Relaxed point defects in ErScS3 (Pnma)

Each is one defect in a periodic cell, named by the atoms that it adds and removes. Nearby atoms may have rearranged, and its site needn't be the most stable one. Unless it was free, the lattice is the bulk crystal's, which may come from another functional.

One S vacancy (Er16S47Sc16, charge +2), loosely relaxed in r2SCAN:
79
Lattice="0 0 12.6725 -6.9513 -9.5108 6.3362 6.9513 -9.5108 6.3362" pbc="T T T"
Sc -0.035 -4.726 3.148
S 0.405 -2.301 4.121
S 2.197 -5.367 4.264
S -1.255 -5.402 5.237
Er 0.706 -7.12 5.972
Sc -3.465 -4.739 6.328
Sc -3.468 -9.544 6.359
Er -0.673 -2.33 6.582
S -3.832 -7.14 7.24
S 3.117 -7.146 7.192
S 1.308 -3.956 7.448
S -5.64 -10.25 7.54
S 1.282 -10.31 7.473
S -2.201 -10.276 8.392
S 4.675 -10.314 8.361
S -0.222 -7.093 8.489
S -2.223 -4.128 8.46
Er -4.16 -12.026 9.205
Er 2.739 -12.014 9.279
Sc 6.73 -9.58 9.389
Sc -0.01 -9.488 9.477
Sc 0.093 -4.704 9.492
Sc 0.007 -0.009 9.522
Sc -0.034 -14.19 9.581
Er -2.58 -6.794 9.566
Er 4.156 -7.033 9.695
S 0.391 -2.346 10.418
S 0.346 -11.841 10.49
S 2.215 -14.884 10.601
S 2.18 -8.739 10.609
S 2.204 -5.426 10.623
S -1.46 -8.611 11.391
S 5.731 -8.727 11.52
S -1.218 -5.32 11.564
S -1.258 -14.879 11.653
S 3.849 -11.871 11.748
S -3.122 -11.802 11.735
Er 0.692 -16.647 12.363
Er 0.674 -7.115 12.434
Sc 3.49 -9.46 12.625
Sc -3.503 -4.827 12.635
Sc -3.49 -14.229 12.695
Sc 3.463 -4.78 12.682
Sc -3.348 -9.488 12.822
Er -0.723 -2.439 12.858
Er -0.674 -12.035 12.966
S 1.243 -10.192 13.712
S -5.678 -10.062 13.681
S -3.841 -7.161 13.689
S 3.112 -7.139 13.652
S 1.247 -4.104 13.756
S 1.336 -13.602 13.861
S -2.137 -10.3 14.723
S 4.804 -10.202 14.667
S -2.227 -4.11 14.686
S -2.205 -13.663 14.796
S -0.356 -16.698 14.853
S -0.369 -7.139 14.932
Er 2.793 -11.791 15.487
Er -4.141 -11.898 15.597
Sc 0.028 -9.526 15.832
Sc 0.066 -14.348 15.893
Er -2.772 -7.105 16.179
Er 4.131 -7.089 16.177
S 0.411 -11.938 16.757
S 2.202 -8.829 16.913
S -4.743 -8.816 16.966
S 2.111 -15.465 17.051
S -1.287 -14.914 17.924
S 5.661 -8.853 17.922
S -1.265 -8.835 17.89
S 3.783 -11.952 18.01
S -3.131 -11.903 18.075
Sc 3.426 -9.571 18.975
Er 0.561 -16.512 19.077
Er -0.705 -11.942 19.233
S 1.22 -13.699 20.098
S -2.192 -13.633 21.067
S -0.37 -16.612 21.484

One S vacancy (Er16S47Sc16, charge +1, atomic moments summing to 0.5 μB), loosely relaxed in r2SCAN:
79
Lattice="0 0 12.6725 -6.9513 -9.5108 6.3362 6.9513 -9.5108 6.3362" pbc="T T T"
Sc -0.023 -4.738 3.163
S 0.401 -2.339 4.127
S 2.193 -5.405 4.286
S -1.261 -5.425 5.24
Er 0.698 -7.146 5.996
Sc -3.47 -4.758 6.348
Er -0.695 -2.352 6.588
S 3.114 -7.134 7.224
S -3.832 -7.153 7.266
S 1.277 -10.253 7.447
S -5.649 -10.236 7.514
S 1.305 -3.954 7.477
S -2.199 -10.241 8.392
S 4.729 -10.246 8.383
S -0.274 -7.097 8.505
S -2.229 -4.134 8.458
Er -4.158 -11.975 9.207
Er 2.758 -11.933 9.257
Sc 6.839 -9.558 9.462
Sc -0.004 -9.483 9.478
Sc 0.056 -4.719 9.508
Sc -0.012 -14.22 9.558
Er 4.171 -7.088 9.724
Er -2.64 -6.942 9.665
S 0.382 -2.347 10.427
S 0.351 -11.853 10.464
S 2.204 -14.934 10.624
S 2.193 -8.788 10.607
S 2.197 -5.46 10.631
S -1.388 -8.676 11.437
S 5.69 -8.783 11.543
S -1.265 -14.896 11.63
S -1.235 -5.363 11.578
S 3.838 -11.893 11.74
S -3.126 -11.829 11.716
Er 0.696 -16.645 12.393
Er 0.683 -7.129 12.42
Sc -3.493 -14.228 12.701
Sc -3.44 -9.471 12.69
Sc 3.477 -9.498 12.651
Sc -3.498 -4.788 12.663
Sc 3.476 -4.787 12.677
Er -0.695 -12.004 12.946
Er -0.706 -2.425 12.888
S 3.108 -7.151 13.642
S 1.243 -10.213 13.732
S -5.713 -10.07 13.686
S -3.818 -7.142 13.651
S 1.309 -13.602 13.839
S 1.265 -4.093 13.774
S -2.171 -10.238 14.658
S 4.782 -10.228 14.693
S -2.212 -4.072 14.72
S -2.21 -13.618 14.785
S -0.332 -16.684 14.894
S -0.365 -7.137 14.916
Er 2.782 -11.842 15.524
Er -4.147 -11.844 15.585
Sc 0.002 -9.523 15.818
Sc 0.034 -14.317 15.893
Er -2.773 -7.11 16.143
Er 4.15 -7.09 16.151
S 0.383 -11.916 16.768
S -4.741 -8.829 16.946
S 2.198 -8.827 16.922
S 2.147 -15.235 17.026
S -1.273 -14.968 17.932
S -1.283 -8.828 17.878
S 5.663 -8.813 17.904
S 3.81 -11.918 18.032
S -3.122 -11.907 18.069
Er 0.647 -16.647 18.937
Sc -3.471 -9.538 19.017
Sc 3.458 -9.544 18.986
Er -0.699 -11.927 19.255
S 1.253 -13.631 20.127
S -2.192 -13.612 21.069
S -0.377 -16.616 21.358
Sc -0.001 -19.01 22.172

One Er vacancy (Er15S48Sc16, charge -3), relaxed in r2SCAN:
79
Lattice="0 0 12.6725 -6.9513 -9.5108 6.3362 6.9513 -9.5108 6.3362" pbc="T T T"
S 0.347 -2.37 4.11
S 2.19 -5.469 4.313
S -1.285 -5.475 5.187
Er 0.707 -7.132 6.085
Sc 3.484 -9.509 6.36
Er -0.7 -2.349 6.588
S -3.834 -7.131 7.262
S 3.124 -7.13 7.329
S -5.719 -10.156 7.411
S 1.267 -10.177 7.443
S 1.265 -4.089 7.443
S -2.129 -10.208 8.31
S -2.129 -4.054 8.303
S 4.765 -10.23 8.398
S -0.365 -7.135 8.574
Er 2.769 -11.884 9.227
Er -4.169 -11.728 9.278
Sc -0.001 -9.525 9.526
Sc 0 -4.742 9.522
Er -2.782 -7.134 9.763
Er 4.22 -7.14 9.864
S -4.574 -9.026 10.409
S 0.354 -11.897 10.457
S 0.354 -2.368 10.458
S 2.201 -14.977 10.594
S 2.18 -8.813 10.639
S 2.184 -5.458 10.633
S -1.289 -14.939 11.572
S -1.273 -8.825 11.574
S 5.626 -8.837 11.567
S -1.278 -5.449 11.562
S 3.82 -11.904 11.719
S -3.123 -11.889 11.757
Er 0.688 -16.642 12.38
Er 0.7 -7.136 12.384
Sc 3.462 -14.269 12.639
Sc -3.465 -14.264 12.693
Sc 3.52 -9.502 12.679
Sc -3.564 -9.438 12.668
Er -0.709 -11.879 12.949
Er -0.713 -2.376 12.952
S -3.862 -7.132 13.566
S 3.095 -7.133 13.646
S 1.228 -13.622 13.749
S -5.65 -10.292 13.83
S 1.306 -10.265 13.814
S 1.305 -3.998 13.818
S -2.182 -13.538 14.726
S -2.208 -10.175 14.723
S -2.208 -4.087 14.719
S 4.734 -10.258 14.758
S -0.369 -16.645 14.885
S -0.311 -7.135 14.881
Er 2.781 -12.055 15.614
Er -4.183 -11.895 15.562
Sc 0.015 -9.519 15.833
Sc 0.014 -4.748 15.832
Sc 0.018 -18.956 15.928
Sc 0.014 -14.331 15.926
Er -2.787 -7.135 15.979
Er 4.193 -7.139 16.145
S 2.379 -14.748 16.742
S 0.344 -11.895 16.781
S -4.754 -8.798 16.933
S 2.183 -8.796 16.989
S -1.333 -14.953 17.892
S -1.282 -8.794 17.869
S 5.666 -8.839 17.923
S -3.133 -11.872 18.056
S 3.828 -11.886 18.094
Sc -3.432 -14.276 19.011
Sc 3.386 -14.337 19.005
Sc -3.49 -9.507 18.979
Er -0.7 -11.909 19.261
S 1.3 -13.483 20.165
S -2.217 -13.515 21.086
S -0.403 -16.644 21.31
Sc -0.019 -18.962 22.132
Sc -0.017 -14.325 22.127

One Sc vacancy (Er16S48Sc15, charge -3), relaxed in r2SCAN:
79
Lattice="0 0 12.6725 -6.9513 -9.5108 6.3362 6.9513 -9.5108 6.3362" pbc="T T T"
Sc 0.041 -4.713 3.203
S 0.332 -2.441 4.105
S 2.183 -5.572 4.332
S -1.286 -5.5 5.209
Er 0.705 -7.2 6.083
Sc -3.474 -4.754 6.333
Sc 3.476 -4.754 6.333
Sc 3.489 -9.497 6.394
Er -0.7 -2.298 6.497
S -3.794 -7.111 7.275
S 3.113 -7.121 7.315
S 1.235 -10.139 7.408
S -5.672 -10.008 7.386
S 1.29 -3.997 7.475
S -2.18 -10.137 8.359
S 4.702 -10.115 8.438
S -2.166 -3.998 8.361
S -0.355 -7.121 8.575
Er 2.804 -11.815 9.219
Er -4.341 -11.579 9.236
Sc -0.001 -9.51 9.5
Sc 0.024 -4.74 9.527
Er 4.339 -7.44 9.768
Er -2.803 -7.203 9.782
S 0.357 -11.896 10.428
S 0.368 -2.369 10.499
S 2.168 -15.021 10.642
S -4.703 -8.903 10.56
S 2.177 -8.882 10.64
S 2.223 -5.544 10.615
S -1.29 -15.021 11.526
S -1.3 -5.531 11.528
S 5.676 -9.008 11.614
S -1.234 -8.88 11.592
S -3.114 -11.898 11.689
S 3.793 -11.907 11.728
Er 0.712 -7.167 12.38
Er 0.699 -16.722 12.505
Sc -3.49 -9.52 12.605
Sc 3.525 -9.503 12.693
Sc -3.476 -4.756 12.668
Sc 3.476 -4.756 12.669
Er -0.704 -11.818 12.92
Er -0.664 -2.176 13.088
S -3.882 -7.131 13.584
S 3.091 -7.116 13.643
S 1.289 -13.516 13.791
S -5.679 -10.178 13.769
S 1.29 -10.201 13.802
S 1.303 -3.933 13.816
S -2.183 -13.448 14.67
S -2.206 -10.143 14.718
S -2.196 -4.039 14.726
S 4.722 -10.182 14.795
S -0.331 -16.575 14.899
S -0.346 -7.121 14.868
Er 2.771 -11.893 15.621
Er -4.18 -11.826 15.567
Sc -0.039 -14.301 15.797
Sc -0.001 -9.509 15.835
Sc 6.95 -9.508 15.837
Er 4.18 -7.193 16.109
Er -2.77 -7.126 16.056
S 0.347 -11.894 16.808
S 2.195 -14.982 16.945
S -4.722 -8.836 16.876
S 2.204 -8.875 16.953
S -1.299 -15.083 17.857
S -1.287 -8.817 17.87
S 5.68 -8.842 17.906
S -3.091 -11.904 18.035
S 3.884 -11.888 18.093
Er 0.667 -16.842 18.587
Sc -3.522 -9.513 18.977
Er -0.71 -11.852 19.296
S 1.303 -13.487 20.146
S -2.224 -13.476 21.058
S -0.369 -16.646 21.175
Sc -0.022 -14.277 22.147

One interstitial S atom (Er16S49Sc16, charge -2), loosely relaxed in r2SCAN:
81
Lattice="0 0 12.6725 -6.9513 -9.5108 6.3362 6.9513 -9.5108 6.3362" pbc="T T T"
S 0.405 -2.445 3.952
S 2.165 -5.57 4.27
S -1.279 -5.452 5.245
Er 0.647 -7.166 6.091
Sc 3.459 -4.792 6.311
Er -0.613 -2.077 6.343
Sc 3.502 -9.512 6.372
S -3.814 -7.182 7.17
S 3.071 -7.137 7.279
S 1.333 -3.933 7.343
S -5.637 -10.347 7.382
S 1.26 -10.082 7.471
S -1.791 -3.462 8.147
S -2.17 -10.176 8.342
S 4.771 -10.291 8.382
S -0.491 -6.996 8.545
Er -4.111 -11.862 9.188
Er 2.759 -11.905 9.272
Sc -6.91 -9.548 9.381
Sc -0.017 -4.612 9.378
Sc -0.002 -14.149 9.546
Sc -0.049 -9.373 9.513
Er 4.221 -6.995 9.706
Er -3.019 -6.986 9.757
S 0.314 -11.752 10.456
S -4.709 -8.995 10.547
S 2.22 -5.303 10.507
S 0.458 -2.308 10.488
S 2.271 -14.795 10.575
S 2.15 -8.621 10.61
S -1.462 -15.047 11.37
S 5.648 -8.985 11.471
S -1.336 -5.239 11.489
S -1.308 -8.61 11.55
S -3.107 -11.893 11.693
S 3.782 -11.819 11.736
Er 0.683 -16.467 12.32
Er 0.659 -6.866 12.372
Sc -3.395 -9.509 12.643
Sc 3.375 -9.449 12.625
Sc -3.554 -4.864 12.805
Sc 3.447 -14.133 12.887
Er -0.739 -11.941 12.942
Er -0.705 -2.519 12.916
S 0.862 -13.898 13.278
S 3.081 -7.087 13.553
S -3.798 -7.22 13.747
S 1.268 -4.2 13.728
S 1.316 -10.353 13.787
S -5.651 -10.082 13.799
S -2.17 -13.714 14.72
S -2.182 -10.32 14.701
S 4.765 -9.823 14.728
S -0.321 -16.725 14.837
S -2.201 -4.117 14.79
S -0.369 -7.202 14.867
S 2.809 -14.143 15.34
Er -4.113 -12.037 15.55
Er 2.992 -11.584 15.716
Sc 0.307 -14.37 15.785
Sc -0.005 -9.585 15.796
Sc 0.012 -4.856 15.842
Sc -6.92 -9.483 15.935
Er 4.155 -7.251 16.024
Er -2.764 -7.033 16.2
S 0.422 -11.945 16.731
S 2.202 -8.914 16.945
S -4.748 -8.705 16.962
S 1.856 -15.384 17.545
S -1.27 -15.083 17.867
S -1.256 -8.87 17.867
S -3.05 -11.886 18.005
S 5.682 -8.809 17.956
S 3.789 -11.91 18.192
Sc -3.386 -14.25 18.916
Er 0.595 -17.04 18.98
Sc -3.493 -9.52 18.973
Er -0.646 -11.798 19.231
S 1.283 -13.418 20.201
S -2.157 -13.5 20.968
S -0.292 -16.567 21.38

One interstitial S atom (Er16S49Sc16, charge -1, atomic moments summing to 0.8 μB), loosely relaxed in r2SCAN:
81
Lattice="0 0 12.6725 -6.9513 -9.5108 6.3362 6.9513 -9.5108 6.3362" pbc="T T T"
S 0.388 -2.438 3.968
S 2.163 -5.571 4.274
S -1.293 -5.465 5.233
Er 0.653 -7.176 6.083
Sc 3.445 -4.781 6.312
Sc 3.512 -9.495 6.373
Er -0.647 -2.094 6.359
S -3.818 -7.169 7.201
S 3.073 -7.127 7.28
S -5.639 -10.322 7.386
S 1.288 -3.931 7.354
S 1.266 -10.089 7.458
S -1.903 -3.537 8.159
S 4.771 -10.272 8.387
S -2.183 -10.148 8.361
S -0.452 -7.014 8.548
Er -4.127 -11.855 9.188
Er 2.761 -11.902 9.251
Sc -6.914 -9.544 9.392
Sc -0.015 -4.634 9.401
Sc -0.005 -14.157 9.513
Sc -0.026 -9.4 9.513
Er 4.216 -7.015 9.712
Er -2.911 -7.116 9.77
S 0.324 -11.773 10.441
S 2.216 -5.312 10.508
S 0.419 -2.313 10.472
S 2.258 -14.814 10.572
S -4.719 -8.994 10.559
S 2.159 -8.639 10.605
S -1.431 -15.002 11.393
S 5.646 -8.982 11.481
S -1.32 -5.29 11.494
S -1.288 -8.672 11.566
S -3.127 -11.893 11.697
S 3.772 -11.835 11.728
Er 0.683 -16.46 12.338
Er 0.674 -6.906 12.379
Sc 3.375 -9.458 12.628
Sc -3.418 -9.516 12.653
Sc 3.448 -14.178 12.829
Sc -3.521 -4.829 12.781
Er -0.748 -11.938 12.922
Er -0.686 -2.492 12.931
S 0.938 -13.849 13.352
S 3.096 -7.088 13.554
S -3.821 -7.192 13.694
S 1.276 -4.185 13.735
S 1.299 -10.329 13.779
S -5.674 -10.077 13.785
S -2.177 -13.69 14.715
S -2.199 -10.309 14.705
S 4.764 -9.856 14.725
S -0.32 -16.708 14.849
S -2.2 -4.113 14.776
S -0.373 -7.195 14.865
S 2.965 -14.178 15.563
Er -4.135 -12.019 15.558
Er 2.948 -11.536 15.744
Sc 0.26 -14.346 15.775
Sc -0.021 -9.573 15.787
Sc 0.015 -4.847 15.841
Sc -6.924 -9.472 15.923
Er 4.161 -7.237 16.035
Er -2.773 -7.044 16.163
S 0.417 -11.945 16.729
S 2.204 -8.92 16.935
S -4.755 -8.702 16.96
S 1.914 -15.355 17.427
S -1.261 -15.077 17.857
S -1.26 -8.869 17.865
S 5.685 -8.784 17.948
S -3.064 -11.878 18.01
S 3.815 -11.89 18.191
Er 0.587 -17.004 18.94
Sc -3.391 -14.249 18.918
Sc -3.495 -9.506 18.97
Er -0.657 -11.788 19.233
S 1.287 -13.435 20.163
S -2.16 -13.484 20.966
S -0.308 -16.567 21.347

One interstitial Er atom (Er17S48Sc16, charge +3), loosely relaxed in r2SCAN:
81
Lattice="0 0 12.6725 -6.9513 -9.5108 6.3362 6.9513 -9.5108 6.3362" pbc="T T T"
S 2.353 -5.262 4.067
S 0.363 -2.357 4.082
Er 1.043 -7.128 5.188
S -1.232 -5.456 5.213
Sc 3.45 -4.743 6.339
Er -0.671 -2.451 6.582
S 2.876 -7.132 7.124
Er -1.596 -7.122 7.214
S -5.72 -10.189 7.417
S -4.017 -7.135 7.352
S 1.263 -10.18 7.517
S 1.256 -4.091 7.508
S -2.157 -9.98 8.293
S -2.166 -4.284 8.289
S 4.737 -10.192 8.365
Er -4.16 -11.794 9.221
Er 2.76 -11.847 9.243
S -0.284 -7.13 9.332
Sc 6.92 -9.483 9.489
Sc -0.001 -9.641 9.645
Sc 0.001 -4.619 9.639
Er 4.13 -7.132 9.7
S 2.201 -15.007 10.54
S 0.384 -11.946 10.507
S 0.376 -2.316 10.503
S -4.762 -8.877 10.633
S 2.233 -8.852 10.628
Er -2.742 -7.136 10.559
S 2.239 -5.389 10.617
S -1.312 -14.965 11.515
S 5.652 -8.786 11.518
S -3.126 -11.91 11.712
S 3.868 -11.884 11.691
S -1.209 -9.007 11.823
S -1.21 -5.252 11.808
Er 0.602 -16.655 12.342
Er 0.766 -7.128 12.341
Sc 3.311 -14.135 12.555
Sc -3.547 -9.643 12.725
Sc 3.523 -9.512 12.689
Er -0.731 -11.859 12.937
Er -0.738 -2.408 12.934
S -3.738 -7.132 13.393
S 3.143 -7.132 13.598
S 1.232 -13.588 13.763
S -5.697 -10.262 13.79
S 1.327 -10.294 13.767
S 1.325 -3.979 13.766
S -2.213 -13.583 14.7
S 4.806 -10.349 14.689
S -0.407 -16.641 14.846
S -2.25 -10.189 14.82
S -2.256 -4.088 14.815
S -0.205 -7.135 15.012
Er 2.79 -11.986 15.554
Er -4.192 -11.938 15.59
Sc 0.018 -9.625 15.732
Sc 0.016 -4.643 15.731
Sc -0.029 -14.286 15.827
Sc 6.936 -9.515 15.808
Er -2.771 -7.127 15.926
Er 4.273 -7.134 16.053
S 2.351 -8.996 16.742
S 0.369 -11.905 16.766
S -4.746 -8.774 16.87
S 2.192 -14.909 16.965
S -1.296 -14.993 17.849
S -1.23 -8.799 17.889
S 5.635 -8.818 17.852
S -3.082 -11.891 18.042
S 3.819 -11.869 18.044
Er 0.667 -16.649 18.676
Sc -3.636 -9.63 18.897
Sc -3.421 -14.265 19.025
Sc 3.447 -9.523 19.01
Sc 3.401 -14.132 19.056
Er -0.666 -11.814 19.262
S 1.252 -13.524 20.129
S -2.144 -13.426 21.023
S -0.322 -16.644 21.178
Sc -0.016 -14.265 22.148

One interstitial Er atom (Er17S48Sc16, charge +2, atomic moments summing to 0.8 μB), loosely relaxed in r2SCAN:
81
Lattice="0 0 12.6725 -6.9513 -9.5108 6.3362 6.9513 -9.5108 6.3362" pbc="T T T"
Sc 0.007 -4.661 3.106
S 2.367 -5.247 4.057
S 0.355 -2.347 4.09
Er 1.005 -7.105 5.246
S -1.266 -5.456 5.176
Sc 3.456 -4.745 6.332
Er -0.676 -2.46 6.585
S 2.919 -7.126 7.135
Er -1.519 -7.133 7.196
S -5.715 -10.201 7.42
S -3.991 -7.141 7.369
S 1.262 -10.172 7.513
S 1.26 -4.095 7.503
S -2.156 -10.001 8.302
S -2.158 -4.274 8.294
S 4.737 -10.188 8.36
Er -4.173 -11.831 9.222
Er 2.764 -11.838 9.245
S -0.273 -7.133 9.353
Sc 6.92 -9.486 9.484
Sc -0.002 -9.64 9.643
Sc 0.001 -4.624 9.634
Er 4.132 -7.128 9.695
S 2.202 -15.011 10.542
S 0.384 -11.944 10.508
Er -2.758 -7.133 10.51
S 0.372 -2.318 10.504
S -4.77 -8.876 10.64
S 2.237 -8.852 10.623
S 2.241 -5.387 10.612
S -1.298 -14.956 11.522
S 5.649 -8.785 11.517
S -3.124 -11.907 11.708
S 3.86 -11.888 11.697
S -1.22 -8.999 11.816
S -1.218 -5.258 11.8
Er 0.757 -7.126 12.34
Er 0.628 -16.646 12.35
Sc 3.341 -14.171 12.557
Sc -3.546 -9.641 12.727
Sc 3.515 -9.52 12.687
Er -0.731 -11.859 12.943
Er -0.736 -2.431 12.953
S -3.748 -7.134 13.397
S 3.144 -7.135 13.59
S 1.241 -13.588 13.762
S -5.7 -10.264 13.795
S 1.32 -10.288 13.77
S 1.317 -3.997 13.77
S -2.213 -13.585 14.701
S 4.813 -10.35 14.68
S -0.399 -16.643 14.848
S -2.248 -10.208 14.805
S -2.263 -4.074 14.798
S -0.215 -7.134 14.994
Er 2.791 -11.974 15.551
Er -4.193 -11.939 15.586
Sc -0.028 -14.286 15.821
Sc 0.014 -9.609 15.759
Sc 6.931 -9.508 15.817
Er -2.76 -7.117 15.938
Er 4.236 -7.122 16.067
S 2.358 -8.986 16.736
S 0.37 -11.909 16.765
S -4.748 -8.77 16.876
S 2.184 -14.905 16.965
S -1.299 -14.986 17.849
S -1.262 -8.826 17.857
S 5.643 -8.799 17.856
S -3.092 -11.894 18.042
S 3.827 -11.866 18.041
Er 0.662 -16.644 18.678
Sc -3.621 -9.616 18.9
Sc -3.436 -14.262 19.028
Sc 3.442 -9.515 18.991
Sc 3.403 -14.132 19.055
Er -0.672 -11.802 19.256
S 1.251 -13.515 20.128
S -2.133 -13.432 21.014
S -0.344 -16.642 21.174
Sc -0.011 -14.269 22.15

One interstitial Sc atom (Er16S48Sc17, charge +3), loosely relaxed in r2SCAN:
81
Lattice="0 0 12.6725 -6.9513 -9.5108 6.3362 6.9513 -9.5108 6.3362" pbc="T T T"
Sc 0.014 -4.77 3.212
S 0.354 -2.422 4.154
S 2.238 -5.499 4.264
S -1.3 -5.675 5.35
Er 1.052 -7.269 5.805
Sc 3.473 -4.764 6.358
Er -0.679 -2.315 6.657
Sc -1.835 -7.537 6.987
S 3.158 -7.162 7.278
S -5.742 -10.267 7.445
S 1.275 -10.149 7.427
S -4.041 -7.068 7.523
S 1.267 -4.048 7.468
S -2.208 -10 8.211
S 4.776 -10.332 8.378
S -2.186 -4.041 8.385
S -0.263 -7.089 8.715
Er 2.759 -11.898 9.283
Er -4.189 -11.793 9.268
Sc 0.016 -9.558 9.54
Sc 6.902 -9.542 9.511
Sc 0.005 -4.62 9.581
Er 4.154 -7.105 9.816
Er -2.805 -7.07 10.169
S 0.332 -11.873 10.455
S 0.413 -2.311 10.488
S 2.189 -14.926 10.623
S -4.754 -8.889 10.583
S 2.207 -8.835 10.603
S 2.165 -5.464 10.665
S -1.307 -14.923 11.526
S -1.266 -8.828 11.595
S 5.656 -8.843 11.554
S -3.132 -11.911 11.728
S 3.88 -11.89 11.731
S -1.232 -5.359 11.67
Er 0.607 -16.564 12.402
Er 0.724 -7.145 12.429
Sc 3.391 -14.144 12.671
Sc -3.489 -9.575 12.651
Sc 3.481 -9.51 12.674
Sc 3.493 -4.803 12.721
Er -0.721 -11.927 12.932
Er -0.7 -2.532 12.954
S -3.8 -7.144 13.462
S 3.129 -7.155 13.632
S 1.285 -10.254 13.717
S 1.243 -13.589 13.794
S -5.676 -10.153 13.789
S 1.312 -4.084 13.882
S -2.213 -13.598 14.728
S -2.206 -10.214 14.709
S 4.761 -10.177 14.748
S -2.246 -4.188 14.845
S -0.395 -16.674 14.913
S -0.307 -7.155 14.956
Er -4.19 -11.907 15.465
Er 2.791 -11.875 15.594
Sc 0.025 -9.569 15.711
Sc -0.031 -14.291 15.854
Er -2.819 -7.058 15.929
Er 4.216 -7.195 16.097
S 0.357 -11.905 16.739
S 2.274 -8.966 16.874
S -4.763 -8.69 16.927
S 2.149 -14.944 17.015
S -1.294 -8.993 17.819
S -1.282 -14.989 17.915
S -3.091 -12.011 17.942
S 5.678 -8.782 17.9
S 3.863 -11.917 18.067
Er 0.664 -16.702 18.721
Sc -3.733 -9.858 18.805
Sc 3.544 -9.587 19.027
Sc 3.413 -14.218 19.068
Er -0.67 -11.837 19.212
S 1.274 -13.495 20.142
S -2.187 -13.414 21.037
S -0.345 -16.607 21.217
Sc -0.03 -14.234 22.146
Sc -0.007 -18.98 22.182

One interstitial Sc atom (Er16S48Sc17, charge +2, atomic moments summing to 0.7 μB), loosely relaxed in r2SCAN:
81
Lattice="0 0 12.6725 -6.9513 -9.5108 6.3362 6.9513 -9.5108 6.3362" pbc="T T T"
Sc 0.015 -4.779 3.237
S 0.361 -2.417 4.145
S 2.219 -5.54 4.275
S -1.304 -5.669 5.353
Er 0.994 -7.383 5.772
Sc 3.447 -4.782 6.358
Er -0.678 -2.323 6.651
Sc -1.856 -7.564 7.011
S 3.13 -7.178 7.263
S -5.73 -10.255 7.426
S 1.278 -10.138 7.411
S 1.267 -4.034 7.483
S -4.068 -7.026 7.564
S -2.191 -10.011 8.244
S 4.782 -10.333 8.377
S -2.186 -4.019 8.396
S -0.274 -7.076 8.747
Er -4.184 -11.777 9.232
Er 2.758 -11.89 9.286
Sc -0.028 -14.225 9.481
Sc 0.003 -9.532 9.526
Sc 6.917 -9.537 9.489
Sc -0.005 -4.627 9.583
Er 4.149 -7.098 9.796
Er -2.813 -7.065 10.158
S 0.333 -11.862 10.45
S 0.406 -2.314 10.493
S 2.188 -14.915 10.633
S -4.758 -8.883 10.587
S 2.215 -8.835 10.596
S 2.166 -5.458 10.664
S -1.307 -14.923 11.533
S 5.656 -8.839 11.535
S -1.273 -8.832 11.599
S -3.144 -11.923 11.71
S 3.879 -11.892 11.73
S -1.235 -5.36 11.684
Er 0.629 -16.569 12.402
Er 0.722 -7.152 12.42
Sc -3.491 -9.585 12.648
Sc 3.397 -14.157 12.69
Sc 3.483 -9.509 12.668
Sc 3.491 -4.784 12.712
Er -0.731 -11.929 12.921
Er -0.688 -2.529 12.966
S -3.804 -7.15 13.479
S 3.129 -7.15 13.623
S 1.284 -10.249 13.701
S 1.241 -13.568 13.801
S -5.674 -10.162 13.79
S 1.312 -4.089 13.894
S -2.222 -13.618 14.729
S -2.207 -10.247 14.692
S 4.781 -10.175 14.73
S -0.403 -16.671 14.902
S -0.317 -7.157 14.945
S -2.248 -4.184 14.854
Er -4.185 -11.918 15.497
Er 2.788 -11.844 15.593
Sc 0.015 -9.575 15.719
Sc -0.028 -14.292 15.852
Er -2.814 -7.053 15.957
Er 4.217 -7.192 16.092
S 0.359 -11.916 16.743
S 2.316 -9.007 16.833
S -4.762 -8.678 16.91
S 2.141 -14.944 17.035
S -1.241 -9.002 17.802
S -1.283 -14.991 17.913
S 5.684 -8.778 17.896
S -3.101 -11.996 17.968
S 3.87 -11.927 18.07
Er 0.665 -16.704 18.718
Sc -3.659 -9.761 18.813
Sc 3.556 -9.593 19.02
Sc 3.416 -14.225 19.082
Er -0.69 -11.823 19.21
S 1.273 -13.482 20.146
S -2.186 -13.42 21.04
S -0.344 -16.601 21.215
Sc 0.004 -18.98 22.182
